Relaxed structures from a DFT study of an O vacancy near the interface of amorphous Al2O3 on amorphous InGa3Zn2O8

They can include metastable forms and reference structures, such as a clean host or a free molecule. Learned potentials proposed many of the starting structures, and made any amorphous part.

A periodic cell (Al52Ga30In10O157Zn20, charge +2), relaxed in r2SCAN:
269
Lattice="11 0 0 0 11 0 0 0 25.3497" pbc="T T T"
Ga 8.336 3.901 0.238
O 7.869 9.377 0.205
O 0.27 9.895 0.287
In 2.493 3.9 0.46
O 5.553 7.182 0.6
Zn 7.565 0.321 0.719
Zn 3.576 0.669 0.705
Ga 9.578 9.082 0.934
Ga 5.526 5.236 0.956
Ga 3.444 7.346 0.994
O 8.935 5.477 1.105
O 5.801 3.209 1.213
O 3.671 5.468 1.154
O 1.519 7.719 1.186
In 10.983 6.184 1.262
O 8.974 2.834 1.617
O 2.989 2.285 1.687
Zn 10.916 2.854 1.734
O 3.284 10.079 1.725
O 0.354 0.974 1.784
Zn 1.433 9.687 1.913
O 8.981 10.55 2.128
O 6.267 0.352 2.179
O 0.793 4.454 2.324
O 9.864 7.787 2.329
Ga 6.037 2.094 2.619
Zn 8.283 6.405 2.729
O 6.012 5.536 2.775
O 3.95 7.813 2.769
O 7.242 8.017 3.019
Ga 10.278 0.359 3.181
Zn 8.682 3.689 3.281
Ga 5.63 7.3 3.361
Ga 3.859 9.859 3.444
Ga 2.827 2.007 3.471
In 7.29 10.019 3.467
O 0.375 9.817 3.61
O 4.651 2.547 3.861
O 7.28 2.455 3.938
Zn 4.786 4.582 3.885
O 0.95 6.715 3.854
Ga 10.704 8.059 3.97
O 2.872 0.335 4.131
Ga 1.279 4.815 4.075
O 10.022 1.872 4.268
O 8.725 5.27 4.28
Zn 2.796 7.135 4.293
O 5.428 9.761 4.394
O 1.76 2.952 4.587
O 3.122 5.22 4.661
O 8.689 10.69 4.906
O 2.966 8.898 5.033
Zn 1.612 10.322 5.124
Ga 8.331 1.538 5.201
O 5.202 7.227 5.177
Ga 5.513 2.463 5.551
O 5.926 4.274 5.596
O 10.076 8.018 5.668
Zn 10.729 2.922 5.845
O 0.546 4.72 5.828
Ga 4.63 8.854 5.972
O 6.679 1.158 6.11
In 7.835 5.019 6.194
Zn 4.834 5.844 6.397
O 8.774 2.899 6.473
In 2.465 3.872 6.524
Zn 10.784 6.336 6.619
O 4.071 2.439 6.727
In 9.154 9.596 6.689
O 0.612 10.304 6.72
O 4.562 10.451 6.994
O 7.13 9.173 7.22
O 0.977 2.47 7.424
Ga 6.343 10.819 7.371
O 9.202 5.778 7.482
O 6.347 6.007 7.639
O 1.33 7.066 7.562
Zn 1.577 0.629 7.711
O 3.67 5.091 7.737
O 4.253 8.053 7.774
Ga 0.882 8.775 7.821
O 8.874 0.29 8.037
Ga 4.47 1.922 8.437
In 8.054 2.237 8.437
O 10.139 8.965 8.546
O 6.148 1.165 8.694
Zn 2.957 6.728 8.665
Ga 3.899 9.785 8.673
In 6.222 7.82 8.762
O 3.164 0.745 8.885
Ga 5.488 4.825 8.935
O 2.084 9.494 8.966
O 7.163 4.002 9.101
Ga 0.395 2.739 9.193
Zn 8.818 5.152 9.243
O 9.675 3.236 9.485
O 5.51 9.69 9.648
O 0.267 0.884 9.717
O 4.54 3.288 9.662
Ga 9.625 10.907 9.731
O 1.67 3.95 9.777
O 4.91 6.299 9.936
Ga 9.543 7.925 9.95
O 7.829 7.3 9.981
Zn 1.926 0.049 10.342
O 10.184 6.265 10.307
Zn 6.329 0.244 10.547
O 8.243 0.989 10.541
O 2.328 6.945 10.705
Ga 3.115 3.333 10.805
O 9.784 9.491 11.034
In 0.864 5.44 11.096
O 3.008 9.867 11.375
O 2.476 1.756 11.54
In 9.161 2.605 11.576
Zn 7.742 6.317 11.704
Ga 4.313 6.431 11.689
O 0.01 3.558 11.912
Ga 2.217 8.368 11.948
O 5.346 1.052 12.04
O 3.502 4.685 12.028
O 8.222 4.481 12.076
O 6.002 6.953 12.375
Zn 3.695 0.227 12.544
O 10.305 1.117 12.822
Ga 1.1 1.54 12.801
Ga 9.822 9.132 12.871
O 3.477 7.51 13.045
O 8.491 7.829 13.022
O 0.631 8.382 13.018
O 0.743 5.67 13.231
Ga 6.179 1.92 13.376
Ga 6.705 8.269 13.487
O 1.998 0.102 13.58
O 8.034 2.176 13.628
O 5.983 3.728 13.634
Al 0.126 4.088 13.594
Zn 4.095 4.157 13.741
Al 7.841 4.115 13.75
O 6.593 10.064 13.762
O 1.339 2.874 14.025
Al 0.781 7.071 14.239
Ga 9.461 1.015 14.548
O 9.606 4.143 14.511
O 9.664 10.07 14.488
O 7.493 5.644 14.681
Al 3.775 7.545 14.848
O 4.228 5.701 15.047
O 5.443 1.372 15.07
O 5.794 7.633 15.084
O 3.421 9.338 15.159
Al 2.039 10.489 15.21
O 2.127 6.829 15.312
O 10.389 7.263 15.284
Al 6.432 10.886 15.269
O 3.315 3.447 15.546
Al 5.916 5.811 15.504
Al 8.817 6.487 15.556
O 10.533 1.996 15.829
Al 1.518 2.558 15.793
O 7.973 0.61 15.914
Al 2.585 5.167 15.884
Al 10.006 8.959 15.918
O 0.88 4.333 16.011
O 2.275 0.996 16.111
O 8.321 8.165 16.113
O 0.699 9.641 16.081
Al 4.803 2.659 16.197
Al 10.13 3.768 16.272
O 6.053 3.959 16.422
O 5.816 9.827 16.513
Al 6.629 8.219 16.747
O 8.929 5.098 16.769
Al 4.142 9.399 16.804
O 4.183 7.683 17.06
O 6.651 6.363 17.18
Al 7.286 4.699 17.394
Al 7.978 0.834 17.617
O 2.809 5.317 17.635
O 4.33 1.948 17.717
O 2.913 10.19 17.661
O 1.506 2.637 17.837
Al 1.188 9.561 17.832
Al 2.688 1.01 17.966
O 9.872 3.247 18.06
Al 3.041 6.998 18.195
O 1.5 7.847 18.217
O 10.315 9.007 18.184
O 6.519 0.549 18.417
Al 1.54 4.364 18.43
O 9.448 0.647 18.453
Al 10.905 1.811 18.517
O 0.185 5.488 18.536
O 6.975 8.546 18.49
O 0.95 0.228 18.57
Al 10.87 7.271 18.926
Al 9.517 4.868 19.009
O 9.104 6.715 19.031
Al 7.366 6.891 19.016
O 7.582 4.67 19.09
Al 5.146 1.501 19.288
Al 9.586 10.123 19.407
O 4.711 9.292 19.591
Al 6.415 9.922 19.634
O 3.398 0.892 19.721
O 3.566 6.756 19.842
O 6.068 6.402 20.105
O 0.488 1.94 20.23
O 6.022 2.839 20.179
O 2.043 4.243 20.151
O 8.088 10.155 20.266
Al 1.066 0.178 20.468
O 2.106 9.698 20.545
Al 6.202 4.635 20.567
O 0.281 7.367 20.648
Al 4.962 7.79 20.64
O 5.726 0.391 20.682
O 9.89 4.614 20.714
Al 3.797 10.372 20.719
O 10.551 10.309 20.813
Al 3.062 5.496 20.949
Al 1.383 2.997 21.28
O 6.389 8.717 21.338
O 4.478 4.556 21.426
Al 6.654 1.729 21.534
Al 1.774 8.145 21.544
Al 0.151 5.762 21.615
O 3.674 8.306 21.863
Al 7.732 9.63 21.938
O 8.327 2.341 21.955
O 7.264 4.861 22.035
O 1.91 6.278 22.012
Al 8.922 4.17 22.158
O 1.099 0.445 22.255
O 2.769 2.436 22.272
O 0.549 3.999 22.432
O 3.96 10.914 22.511
Al 10.72 10.208 22.627
Al 4.216 3.348 22.697
O 9.193 9.055 22.74
O 7.184 0.148 22.842
O 9.84 5.99 22.796
O 5.693 2.403 22.877
O 0.894 8.84 23.035
Al 2.555 0.824 23.076
O 5.095 6.473 23.202
Al 6.629 5.781 23.425
Al 8.59 1.485 23.511
Al 4.272 7.957 23.473
Al 5.444 10.858 23.53
Al 9.325 7.458 23.566
O 10.041 0.505 23.89
O 9.317 3.646 23.928
O 7.634 7.133 23.997
O 5.51 9.16 24.044
Al 0.083 3.95 24.103
O 4.099 3.498 24.445
O 2.959 8.038 24.628
O 2.137 0.538 24.719
Al 5.743 2.593 24.801
O 6.672 4.604 24.805
Al 1.126 8.394 24.793
O 5.151 0.865 24.936
O 7.564 1.932 24.894
O 0.949 5.17 25.007
O 10.344 7.698 24.992
Al 6.654 8.219 25.044
O 0.568 2.594 25.115
Al 0.444 0.752 25.277

A periodic cell (Al52Ga30In10O157Zn20, charge +2), relaxed in r2SCAN:
269
Lattice="11 0 0 0 11 0 0 0 25.3497" pbc="T T T"
O 7.858 9.363 0.208
Ga 8.31 3.909 0.284
O 0.266 9.895 0.291
In 2.495 3.897 0.468
O 5.557 7.177 0.629
Zn 7.532 0.299 0.675
Zn 3.582 0.664 0.71
Ga 9.572 9.082 0.937
Ga 5.52 5.233 0.96
Ga 3.434 7.344 1.002
O 8.937 5.484 1.104
O 5.813 3.204 1.211
O 3.666 5.466 1.165
O 1.512 7.722 1.195
In 10.984 6.187 1.268
O 8.983 2.837 1.631
O 2.994 2.28 1.692
Zn 10.925 2.855 1.747
O 3.281 10.074 1.728
O 0.356 0.975 1.793
Zn 1.429 9.686 1.919
O 8.978 10.548 2.123
O 6.266 0.347 2.169
O 0.799 4.458 2.326
O 9.861 7.785 2.333
Ga 6.039 2.087 2.619
Zn 8.285 6.398 2.742
O 6.013 5.527 2.78
O 3.945 7.811 2.775
O 7.245 8.01 3.032
Ga 10.27 0.356 3.183
Zn 8.696 3.666 3.313
Ga 5.628 7.294 3.355
Ga 3.858 9.855 3.447
Ga 2.828 2.003 3.475
In 7.289 10.017 3.457
O 0.371 9.817 3.614
O 7.276 2.442 3.945
O 4.653 2.541 3.863
Zn 4.787 4.576 3.891
O 0.951 6.714 3.859
Ga 10.703 8.057 3.973
O 2.87 0.331 4.134
Ga 1.281 4.814 4.08
O 10.015 1.874 4.269
O 8.728 5.261 4.288
Zn 2.797 7.133 4.304
O 5.429 9.763 4.393
O 1.759 2.949 4.588
O 3.123 5.216 4.667
O 8.689 10.684 4.904
O 2.967 8.898 5.039
Zn 1.611 10.32 5.128
Ga 8.328 1.528 5.211
O 5.199 7.225 5.174
Ga 5.514 2.457 5.553
O 5.925 4.268 5.601
O 10.074 8.011 5.67
O 0.546 4.717 5.831
Zn 10.725 2.922 5.85
Ga 4.636 8.854 5.971
O 6.679 1.153 6.121
In 7.831 5.016 6.202
Zn 4.831 5.844 6.396
O 8.772 2.893 6.477
In 2.464 3.867 6.527
Zn 10.782 6.332 6.623
O 4.069 2.435 6.727
In 9.149 9.588 6.689
O 0.606 10.299 6.721
O 4.562 10.449 6.996
O 7.124 9.165 7.22
O 0.973 2.467 7.426
Ga 6.343 10.813 7.383
O 9.201 5.773 7.487
O 6.343 6.004 7.639
O 1.33 7.062 7.564
Zn 1.567 0.625 7.715
O 3.669 5.088 7.738
O 4.25 8.051 7.774
Ga 0.879 8.77 7.822
O 8.862 0.283 8.039
Ga 4.465 1.917 8.438
In 8.047 2.233 8.441
O 10.134 8.959 8.545
O 6.143 1.163 8.701
Zn 2.957 6.726 8.667
Ga 3.895 9.782 8.672
In 6.217 7.815 8.764
O 3.158 0.741 8.885
Ga 5.48 4.822 8.934
O 2.08 9.489 8.967
O 7.156 4 9.099
Ga 0.389 2.737 9.195
Zn 8.812 5.15 9.249
O 9.668 3.233 9.486
O 5.508 9.688 9.647
O 0.262 0.88 9.713
O 4.533 3.284 9.663
Ga 9.617 10.905 9.733
O 1.664 3.947 9.778
O 4.903 6.295 9.937
Ga 9.539 7.921 9.949
O 7.826 7.292 9.98
Zn 1.921 0.046 10.343
O 10.183 6.263 10.308
O 8.237 0.988 10.543
Zn 6.321 0.243 10.552
O 2.328 6.944 10.71
Ga 3.109 3.329 10.806
O 9.775 9.488 11.032
In 0.862 5.438 11.099
O 3.003 9.866 11.377
O 2.467 1.753 11.539
In 9.153 2.605 11.577
Zn 7.73 6.316 11.707
Ga 4.3 6.432 11.69
O 0.002 3.558 11.913
O 5.337 1.051 12.042
O 3.492 4.683 12.028
Ga 2.211 8.369 11.953
O 8.212 4.48 12.075
O 5.99 6.955 12.373
Zn 3.687 0.224 12.549
O 10.296 1.115 12.82
Ga 1.091 1.536 12.801
Ga 9.812 9.129 12.869
O 8.479 7.83 13.02
O 0.622 8.38 13.017
O 3.468 7.51 13.051
O 0.737 5.668 13.232
Ga 6.171 1.919 13.379
Ga 6.694 8.269 13.488
O 1.989 0.098 13.582
O 8.026 2.176 13.628
O 5.975 3.728 13.634
Al 0.119 4.087 13.596
Al 7.832 4.114 13.749
Zn 4.086 4.157 13.741
O 6.583 10.064 13.765
O 1.332 2.871 14.023
Al 0.773 7.07 14.239
Ga 9.451 1.013 14.546
O 9.596 4.143 14.51
O 9.654 10.068 14.485
O 7.485 5.644 14.68
Al 3.766 7.546 14.858
O 4.218 5.7 15.048
O 5.434 1.371 15.072
O 5.787 7.631 15.085
O 3.412 9.34 15.162
Al 2.03 10.489 15.214
O 2.116 6.828 15.315
O 10.379 7.263 15.281
Al 6.423 10.884 15.273
O 3.306 3.446 15.544
Al 5.907 5.809 15.504
Al 8.808 6.485 15.557
O 10.523 1.994 15.825
Al 1.509 2.557 15.792
O 7.966 0.608 15.915
Al 2.574 5.165 15.881
Al 9.995 8.959 15.913
O 0.869 4.332 16.004
O 2.266 0.998 16.111
O 8.313 8.163 16.113
O 0.686 9.642 16.082
Al 4.793 2.659 16.198
Al 10.12 3.765 16.27
O 6.044 3.959 16.419
O 5.806 9.824 16.515
Al 6.622 8.216 16.746
O 8.921 5.096 16.771
Al 4.132 9.4 16.811
O 4.164 7.68 17.051
O 6.64 6.361 17.18
Al 7.275 4.697 17.395
Al 7.972 0.837 17.618
O 2.795 5.314 17.631
O 4.323 1.954 17.719
O 2.901 10.194 17.661
O 1.495 2.638 17.834
Al 1.174 9.564 17.833
Al 2.677 1.016 17.966
O 9.87 3.249 18.058
Al 3.023 6.996 18.187
O 1.486 7.852 18.22
O 10.302 9.01 18.193
O 6.512 0.554 18.413
Al 1.528 4.364 18.431
O 9.44 0.651 18.456
Al 10.897 1.811 18.521
O 0.176 5.495 18.531
O 6.964 8.541 18.489
O 0.939 0.228 18.573
Al 10.856 7.277 18.931
Al 9.508 4.871 18.996
O 9.089 6.715 19.032
Al 7.351 6.889 19.024
O 7.575 4.656 19.089
Al 5.143 1.51 19.291
Al 9.572 10.13 19.416
O 4.691 9.283 19.578
Al 6.399 9.914 19.628
O 3.371 0.912 19.719
O 3.549 6.749 19.831
O 6.049 6.382 20.1
O 0.479 1.94 20.232
O 6.031 2.813 20.21
O 2.031 4.241 20.151
O 8.069 10.166 20.268
Al 1.064 0.177 20.47
Al 6.195 4.612 20.571
Al 4.943 7.783 20.622
O 2.115 9.705 20.561
O 5.672 0.37 20.661
O 9.889 4.628 20.703
O 0.266 7.371 20.656
Al 3.81 10.403 20.706
O 10.546 10.31 20.816
Al 3.052 5.494 20.946
Al 1.381 2.991 21.28
O 6.383 8.691 21.315
O 4.468 4.554 21.425
Al 1.77 8.149 21.549
Al 6.658 1.665 21.587
Al 0.144 5.763 21.613
O 3.669 8.261 21.868
Al 7.702 9.634 21.942
O 8.334 2.348 21.966
O 7.262 4.867 22.035
O 1.894 6.27 22.011
Al 8.92 4.189 22.137
O 1.085 0.456 22.259
O 2.766 2.438 22.281
O 0.533 3.989 22.429
O 3.941 10.901 22.515
Al 10.705 10.222 22.633
Al 4.214 3.354 22.705
O 9.176 9.067 22.748
O 7.081 0.122 22.793
O 9.828 5.964 22.813
O 5.693 2.421 22.889
O 0.882 8.847 23.038
Al 2.546 0.822 23.077
O 5.074 6.429 23.261
Al 6.626 5.773 23.431
Al 4.257 7.922 23.48
Al 5.419 10.823 23.535
Al 8.744 1.712 23.586
Al 9.317 7.46 23.563
O 10.061 0.546 23.915
O 9.327 3.582 23.932
O 7.627 7.131 23.991
Al 0.1 3.958 24.106
O 5.487 9.128 24.053
O 4.097 3.491 24.458
O 2.945 8.025 24.633
O 2.14 0.539 24.725
Al 5.742 2.576 24.796
O 6.686 4.606 24.816
Al 1.117 8.395 24.795
O 5.159 0.847 24.94
O 7.568 1.938 24.898
O 0.951 5.181 25.009
O 10.337 7.697 24.991
Al 6.643 8.204 25.048
O 0.58 2.604 25.126
Al 0.453 0.753 25.29

A periodic cell (Al52Ga30In10O157Zn20, charge +1, net moment 1 μB), relaxed in r2SCAN:
269
Lattice="11 0 0 0 11 0 0 0 25.3497" pbc="T T T"
O 7.864 9.37 0.192
Ga 8.309 3.925 0.282
O 0.27 9.899 0.282
In 2.488 3.899 0.476
O 5.545 7.173 0.593
Zn 7.556 0.313 0.683
Zn 3.584 0.664 0.717
Ga 9.574 9.086 0.933
Ga 5.515 5.234 0.96
Ga 3.435 7.35 1
O 8.941 5.499 1.086
O 5.811 3.211 1.205
O 3.662 5.471 1.156
O 1.514 7.73 1.188
In 10.993 6.191 1.279
O 8.986 2.846 1.615
O 2.997 2.279 1.689
O 3.285 10.06 1.711
O 0.353 0.968 1.797
Zn 10.924 2.847 1.761
Zn 1.427 9.7 1.921
O 8.982 10.558 2.105
O 6.268 0.353 2.157
O 0.816 4.45 2.31
O 9.862 7.792 2.325
Ga 6.04 2.093 2.616
Zn 8.284 6.404 2.733
O 6.013 5.535 2.771
O 3.951 7.807 2.77
O 7.238 8.022 2.986
Ga 10.26 0.352 3.201
Zn 8.719 3.66 3.317
Ga 5.634 7.3 3.363
Ga 3.859 9.845 3.436
Ga 2.834 2.005 3.476
In 7.292 10.025 3.453
O 0.375 9.816 3.613
O 0.951 6.71 3.822
O 4.656 2.542 3.859
O 7.285 2.451 3.926
Zn 4.796 4.58 3.898
Ga 10.706 8.055 3.969
O 2.871 0.323 4.113
Ga 1.288 4.81 4.072
O 10.012 1.907 4.248
O 8.73 5.272 4.272
Zn 2.793 7.133 4.3
O 5.433 9.75 4.376
O 1.763 2.953 4.581
O 3.125 5.224 4.657
O 8.725 10.7 4.869
O 2.977 8.894 5.031
Zn 1.622 10.318 5.131
Ga 8.325 1.538 5.204
O 5.22 7.222 5.177
Ga 5.504 2.453 5.559
O 5.925 4.264 5.596
O 10.072 8.007 5.661
O 0.542 4.727 5.816
Zn 10.716 2.933 5.856
Ga 4.65 8.853 5.97
O 6.672 1.133 6.083
In 7.837 5.026 6.191
Zn 4.839 5.842 6.403
O 8.759 2.904 6.47
In 2.458 3.877 6.535
Zn 10.786 6.337 6.626
O 4.057 2.431 6.724
In 9.156 9.594 6.678
O 0.618 10.298 6.724
O 4.57 10.451 6.988
O 7.124 9.16 7.192
O 0.966 2.478 7.417
Ga 6.356 10.816 7.381
O 9.206 5.776 7.486
O 6.356 5.996 7.64
O 1.334 7.064 7.566
Zn 1.573 0.642 7.702
O 3.675 5.091 7.741
O 4.262 8.05 7.764
Ga 0.885 8.775 7.835
O 8.844 0.286 8.024
Ga 4.461 1.919 8.437
In 8.048 2.248 8.444
O 10.136 8.971 8.55
O 6.144 1.173 8.688
Zn 2.966 6.732 8.664
Ga 3.903 9.783 8.665
In 6.23 7.818 8.756
O 3.157 0.735 8.884
Ga 5.492 4.823 8.946
O 2.096 9.464 8.989
O 7.165 4.009 9.147
Ga 0.393 2.738 9.194
Zn 8.82 5.158 9.248
O 9.674 3.242 9.484
O 5.517 9.692 9.637
O 0.263 0.878 9.706
O 4.539 3.282 9.667
Ga 9.616 10.901 9.719
O 1.674 3.948 9.773
O 4.913 6.303 9.936
O 7.831 7.295 9.987
Ga 9.546 7.925 9.955
Zn 1.916 0.035 10.339
O 10.191 6.266 10.315
Zn 6.327 0.247 10.547
O 8.237 0.988 10.539
O 2.353 6.951 10.726
Ga 3.114 3.33 10.807
O 9.78 9.489 11.041
In 0.878 5.444 11.089
O 3.007 9.878 11.395
O 2.47 1.759 11.552
In 9.148 2.61 11.565
Zn 7.727 6.312 11.703
Ga 4.291 6.441 11.683
O 0.01 3.551 11.903
O 5.344 1.058 12.047
O 3.492 4.688 12.031
Ga 2.215 8.38 11.964
O 8.227 4.485 12.1
O 5.987 6.949 12.383
Zn 3.681 0.25 12.549
O 10.289 1.132 12.835
Ga 1.084 1.552 12.802
Ga 9.811 9.127 12.869
O 8.481 7.821 13.043
O 0.628 8.386 13.036
O 3.468 7.515 13.066
O 0.736 5.667 13.235
Ga 6.173 1.926 13.383
Ga 6.693 8.266 13.487
O 1.978 0.115 13.594
Al 0.105 4.09 13.575
O 8.024 2.185 13.664
O 5.976 3.734 13.653
Zn 4.088 4.162 13.739
Al 7.836 4.112 13.767
O 6.582 10.058 13.773
O 1.312 2.885 14.043
Al 0.778 7.067 14.242
O 9.609 4.159 14.53
O 9.653 10.071 14.486
Ga 9.45 1.02 14.554
O 7.487 5.638 14.702
Al 3.763 7.545 14.864
O 5.435 1.373 15.082
O 4.219 5.699 15.061
O 5.788 7.629 15.095
O 3.4 9.338 15.175
Al 2.02 10.49 15.216
O 2.115 6.821 15.326
O 10.386 7.26 15.29
Al 6.42 10.885 15.275
Al 5.906 5.808 15.512
O 3.305 3.443 15.553
Al 8.816 6.481 15.56
O 10.52 1.996 15.848
Al 1.508 2.556 15.804
O 7.965 0.595 15.925
Al 2.583 5.162 15.894
Al 9.994 8.959 15.897
O 2.262 0.994 16.123
O 0.883 4.328 16.07
O 8.319 8.16 16.123
O 0.678 9.645 16.097
Al 4.793 2.658 16.204
Al 10.127 3.768 16.284
O 6.04 3.96 16.436
O 5.801 9.825 16.518
Al 6.622 8.219 16.746
O 8.924 5.098 16.789
Al 4.126 9.402 16.817
O 4.165 7.684 17.063
O 6.64 6.363 17.194
Al 7.275 4.699 17.403
Al 7.966 0.826 17.625
O 2.805 5.317 17.644
O 4.324 1.95 17.727
O 2.899 10.193 17.677
Al 1.17 9.564 17.847
O 1.504 2.625 17.855
Al 2.674 1.015 17.976
O 9.885 3.258 18.076
Al 3.025 6.999 18.197
O 1.488 7.852 18.23
O 10.308 9.011 18.227
O 6.507 0.545 18.422
Al 1.513 4.368 18.41
O 9.435 0.656 18.469
Al 10.898 1.811 18.529
O 0.173 5.51 18.541
O 6.963 8.548 18.49
O 0.933 0.227 18.585
Al 10.852 7.286 18.944
Al 9.508 4.878 19.002
O 9.082 6.719 19.047
Al 7.347 6.897 19.024
O 7.576 4.648 19.096
Al 5.14 1.505 19.299
Al 9.572 10.136 19.43
O 4.691 9.279 19.588
Al 6.396 9.914 19.634
O 3.37 0.908 19.729
O 3.55 6.755 19.842
O 2.019 4.247 20.142
O 6.048 6.381 20.098
O 0.474 1.939 20.244
O 6.032 2.809 20.209
O 8.067 10.167 20.275
Al 1.061 0.18 20.481
Al 6.197 4.61 20.567
Al 4.945 7.779 20.636
O 2.105 9.704 20.561
O 5.672 0.368 20.668
O 9.891 4.629 20.707
O 0.263 7.374 20.668
Al 3.803 10.392 20.715
O 10.539 10.322 20.832
Al 3.048 5.49 20.94
Al 1.379 2.999 21.277
O 6.387 8.687 21.32
O 4.464 4.546 21.413
Al 6.659 1.664 21.589
Al 0.145 5.764 21.618
Al 1.769 8.152 21.554
O 3.666 8.285 21.87
Al 7.701 9.635 21.949
O 8.334 2.349 21.965
O 7.261 4.868 22.032
O 1.899 6.272 22.012
Al 8.918 4.192 22.138
O 1.088 0.454 22.268
O 2.763 2.442 22.278
O 0.538 3.995 22.433
O 3.939 10.907 22.518
Al 10.704 10.226 22.644
Al 4.212 3.356 22.702
O 7.08 0.124 22.794
O 9.825 5.967 22.813
O 9.176 9.068 22.752
O 5.692 2.425 22.886
O 0.881 8.849 23.04
Al 2.547 0.83 23.084
O 5.077 6.443 23.208
Al 6.623 5.78 23.424
Al 4.259 7.929 23.478
Al 5.418 10.83 23.537
Al 8.746 1.72 23.587
Al 9.317 7.461 23.567
O 10.059 0.552 23.916
O 9.328 3.585 23.926
O 7.623 7.136 23.985
Al 0.1 3.961 24.11
O 5.488 9.135 24.051
O 4.093 3.5 24.453
O 2.945 8.023 24.625
O 2.142 0.547 24.729
Al 5.74 2.583 24.794
O 6.682 4.613 24.806
Al 1.118 8.397 24.796
O 5.149 0.857 24.933
O 7.563 1.943 24.892
O 0.949 5.187 25.005
O 10.34 7.7 24.988
Al 6.646 8.212 25.047
O 0.577 2.606 25.126
Al 0.455 0.757 25.297
